Computed properties of CaCdAsBr (Pmm2)

The formula and the starting structure were drawn at random, so another structure may well be more stable.

How was it computed?
The geometry is from PBE (VASP, 450 eV cutoff) under symmetry constraints. Single-point runs followed with the hybrid HSE06@PBE (GPAW). Values from the machine-learned potential PET-OMAD-S and revTPSS (VASP) follow a separate relaxation.

Computing times, on virtual CPUs of a shared server
Method | k-points | One run
PBE (VASP) | 7×6×5 | not given
revTPSS (VASP) | 7×6×5 | not given
HSE06@PBE (GPAW) | 4×4×3 | 2.1 min on 2 CPUs
PET-OMAD-S | n/a | under 1 s on 1 CPU
One run is the wall time to compute the 4-atom cell from scratch, at fixed geometry with those k-points, plus any analysis of its bands, orbitals and charges, which differs between methods.

The formation energy's elemental references include the Br2 molecule.

Where are the atoms?
Orthorhombic, Pmm2 (No. 25), with a = 4.674 Å, b = 5.013 Å, c = 6.236 Å
Ca 1d (1/2, 1/2, 0.102)
As 1c (1/2, 0, 0.328)
Br 1b (0, 1/2, 0.835)
Cd 1a (0, 0, 0.499)

Ca has 2 As at 2.88 and 2 Br at 2.87 Å.

What does the calculation predict?
Property | Method and value
Band gap (eV) | PBE gives 1.07, HSE06@PBE gives 1.67, revTPSS gives 1.22
Formation energy (eV/atom) | PBE gives −0.902, PET-OMAD-S gives −0.856, revTPSS gives −0.851
Volume per atom (Å³) | PBE gives 36.53, PET-OMAD-S gives 33.72, revTPSS gives 35.43
Mean static permittivity | PBE gives 9.9
Bulk modulus (GPa) | PBE gives 17, PET-OMAD-S gives 22
Harmonic-mean electron mass (m_e) | PBE gives 0.249, revTPSS gives 0.237
Mean electronic permittivity | PBE gives 5.71

In PBE the gap is indirect; the valence edge is mainly As p; the conduction edge is mainly As p, As s and Cd s.

What is known of its stability?
At 0 K, PBE finds no imaginary vibration at the zone centre, though PET-OMAD-S finds a vibration that is very soft or unstable.